Relaxed structures from a DFT study of the gas-phase protolysis SiH2Cl2 + HN(CH3)2 → SiHCl2N(CH3)2 + H2

They can include metastable forms and fragments. Learned potentials proposed many of the starting structures.

The reactants' complex (2 C, 2 Cl, 9 H, 1 N and 1 Si atoms, singlet), relaxed in ωB97X-D3(BJ):
15
pbc="F F F"
Cl -1.399 2.384 -0.045
Si 0.2 1.428 -0.97
H -0.175 0.58 -2.117
H 1.412 1.195 -0.157
Cl 0.951 3.068 -2.081
C -0.19 -0.244 1.586
H 0.887 -0.083 1.743
H -0.735 0.622 1.983
H -0.496 -1.153 2.13
N -0.442 -0.36 0.144
H -1.443 -0.418 -0.015
C 0.22 -1.534 -0.435
H -0.034 -2.46 0.107
H 1.31 -1.385 -0.384
H -0.067 -1.64 -1.489
